Relaxed structures from a DFT study of the asymmetric 35.4° grain boundary (1 -4 1)/(-11 -4 5) (Σ27) in fcc Cu

They can include metastable forms and reference structures, such as a clean host or a free molecule. Learned potentials proposed many of the starting structures, and made any amorphous part.

A form of the boundary (Cu213), relaxed in r2SCAN:
213
Lattice="7.5851 0 0.0016 2.5284 10.727 -0.007 1.3669 2.4767 30.48" pbc="T T T"
Cu 4.413 3.254 0.142
Cu 6.947 3.241 0.166
Cu 1.892 3.253 0.151
Cu 3.17 9.846 0.647
Cu 8.215 9.834 0.646
Cu 5.708 9.846 0.661
Cu 1.905 5.67 1.033
Cu 4.406 5.667 1.038
Cu 6.949 5.653 1.051
Cu 0.644 1.468 1.478
Cu 3.183 1.492 1.489
Cu 5.677 1.461 1.461
Cu 4.416 8.076 1.962
Cu 6.963 8.072 1.966
Cu 9.504 8.078 1.959
Cu 5.635 3.825 2.231
Cu 8.212 3.845 2.241
Cu 3.126 3.867 2.251
Cu 4.494 10.433 2.76
Cu 7.003 10.428 2.825
Cu 9.496 10.401 2.762
Cu 5.66 6.244 3.093
Cu 8.261 6.263 3.089
Cu 3.145 6.287 3.182
Cu 6.893 2.05 3.549
Cu 1.912 2.138 3.576
Cu 4.45 2.051 3.683
Cu 8.271 8.609 4.126
Cu 5.685 8.659 4.073
Cu 6.911 4.443 4.205
Cu 3.2 8.68 4.212
Cu 4.311 4.381 4.302
Cu 1.809 4.505 4.415
Cu 3.252 11.107 4.69
Cu 8.323 10.897 4.997
Cu 5.831 11.068 4.989
Cu 7.046 6.719 5.092
Cu 4.518 6.76 5.218
Cu 1.961 6.846 5.403
Cu 7.928 2.808 5.615
Cu 2.937 2.703 5.746
Cu 5.663 4.752 6.174
Cu 6.777 8.935 6.216
Cu 5.37 2.266 6.317
Cu 4.341 9.863 6.429
Cu 3.168 4.979 6.472
Cu 9.545 9.035 6.533
Cu 8.324 5.05 6.696
Cu 7.441 0.777 6.801
Cu 6.531 6.659 7.347
Cu 4.323 7.716 7.363
Cu 3.177 1.073 7.496
Cu 7.837 10.678 7.5
Cu 1.26 2.629 7.802
Cu 2.232 6.782 8.031
Cu 6.674 3.905 8.067
Cu 4.586 5.426 8.274
Cu 7.931 8.3 8.37
Cu 5.758 9.5 8.479
Cu 4.413 2.972 8.656
Cu 3.705 10.923 8.68
Cu 6.591 1.648 8.836
Cu 2.372 4.463 8.943
Cu 7.854 5.812 9.214
Cu 5.736 7.243 9.504
Cu 3.576 8.581 9.479
Cu 9.142 10.013 9.582
Cu 6.989 11.363 9.722
Cu 2.421 2.016 9.867
Cu 7.93 3.402 10.079
Cu 5.787 4.779 10.239
Cu 3.59 6.226 10.329
Cu 9.101 7.597 10.448
Cu 7.038 9.005 10.633
Cu 4.919 10.343 10.753
Cu 7.882 1.03 10.891
Cu 5.732 2.427 10.989
Cu 3.637 3.814 11.07
Cu 1.539 5.201 11.3
Cu 7.027 6.596 11.497
Cu 4.883 8.001 11.643
Cu 2.779 9.381 11.723
Cu 8.276 10.784 11.853
Cu 3.642 1.423 11.994
Cu 1.566 2.807 12.152
Cu 7.03 4.195 12.299
Cu 4.891 5.602 12.417
Cu 2.776 6.999 12.577
Cu 8.272 8.392 12.73
Cu 6.172 9.775 12.873
Cu 4.065 11.154 12.999
Cu 7.014 1.827 13.118
Cu 4.896 3.215 13.234
Cu 2.804 4.6 13.389
Cu 8.282 5.991 13.567
Cu 6.166 7.391 13.719
Cu 4.046 8.785 13.857
Cu 9.529 10.176 13.974
Cu 7.43 11.562 14.111
Cu 2.804 2.213 14.257
Cu 8.288 3.604 14.392
Cu 6.166 4.998 14.52
Cu 4.054 6.396 14.669
Cu 9.525 7.789 14.831
Cu 7.427 9.18 14.984
Cu 5.324 10.563 15.12
Cu 3.215 11.955 15.234
Cu 6.163 2.619 15.362
Cu 4.06 4.002 15.498
Cu 1.961 5.393 15.651
Cu 7.433 6.786 15.812
Cu 5.321 8.184 15.961
Cu 3.199 9.578 16.09
Cu 8.683 10.969 16.224
Cu 4.057 1.621 16.37
Cu 1.958 3.006 16.507
Cu 7.441 4.397 16.624
Cu 5.321 5.791 16.762
Cu 3.205 7.192 16.915
Cu 8.683 8.583 17.093
Cu 6.591 9.967 17.248
Cu 4.473 11.355 17.364
Cu 7.422 2.028 17.483
Cu 5.315 3.407 17.609
Cu 3.214 4.791 17.751
Cu 8.711 6.184 17.904
Cu 6.596 7.58 18.065
Cu 4.457 8.987 18.182
Cu 9.921 10.376 18.33
Cu 7.845 11.759 18.488
Cu 3.211 2.398 18.629
Cu 8.708 3.802 18.759
Cu 6.604 5.181 18.838
Cu 4.46 6.586 18.985
Cu 9.948 7.981 19.181
Cu 7.85 9.369 19.411
Cu 5.755 10.756 19.492
Cu 3.605 12.152 19.591
Cu 6.568 2.84 19.728
Cu 4.449 4.177 19.849
Cu 2.386 5.585 20.034
Cu 7.896 6.957 20.153
Cu 5.7 8.403 20.243
Cu 3.557 9.781 20.403
Cu 9.066 11.166 20.614
Cu 4.498 1.819 20.759
Cu 2.345 3.169 20.899
Cu 7.911 4.601 21.002
Cu 5.751 5.94 20.977
Cu 3.632 7.37 21.267
Cu 9.115 8.719 21.539
Cu 4.896 11.535 21.646
Cu 7.782 2.259 21.801
Cu 7.074 10.211 21.826
Cu 5.729 3.682 22.003
Cu 3.556 4.883 22.112
Cu 6.9 7.756 22.207
Cu 4.813 9.278 22.415
Cu 9.254 6.4 22.45
Cu 10.227 10.553 22.68
Cu 3.65 2.504 22.981
Cu 8.31 12.109 22.985
Cu 7.164 5.467 23.119
Cu 4.956 6.524 23.135
Cu 4.046 12.405 23.68
Cu 3.163 8.132 23.785
Cu 1.942 4.147 23.948
Cu 8.319 8.203 24.009
Cu 7.145 3.319 24.053
Cu 6.117 10.917 24.164
Cu 4.71 4.247 24.266
Cu 5.823 8.43 24.307
Cu 8.549 10.479 24.735
Cu 3.559 10.374 24.866
Cu 9.526 6.337 25.078
Cu 6.969 6.422 25.264
Cu 4.441 6.463 25.389
Cu 5.656 2.114 25.493
Cu 3.164 2.285 25.484
Cu 10.764 12.803 25.785
Cu 9.678 8.678 26.066
Cu 7.176 8.801 26.179
Cu 8.287 4.502 26.27
Cu 4.576 8.74 26.277
Cu 5.802 4.524 26.408
Cu 3.216 4.573 26.355
Cu 7.037 11.131 26.799
Cu 9.575 11.045 26.905
Cu 4.594 11.132 26.932
Cu 8.342 6.895 27.3
Cu 3.226 6.919 27.393
Cu 5.827 6.938 27.388
Cu 6.993 2.749 27.721
Cu 1.991 2.781 27.719
Cu 4.484 2.754 27.656
Cu 3.275 9.337 28.241
Cu 8.361 9.316 28.23
Cu 5.851 9.357 28.25
Cu 1.983 5.105 28.522
Cu 4.523 5.11 28.516
Cu 7.071 5.106 28.519
Cu 5.81 11.721 29.021
Cu 8.303 11.69 28.992
Cu 10.843 11.714 29.004
Cu 4.538 7.529 29.43
Cu 7.081 7.515 29.443
Cu 9.582 7.512 29.448
Cu 3.272 3.348 29.835
Cu 5.778 3.336 29.821
Cu 8.317 3.336 29.834
Cu 4.54 9.942 30.315
Cu 7.074 9.928 30.339
Cu 9.595 9.929 30.33
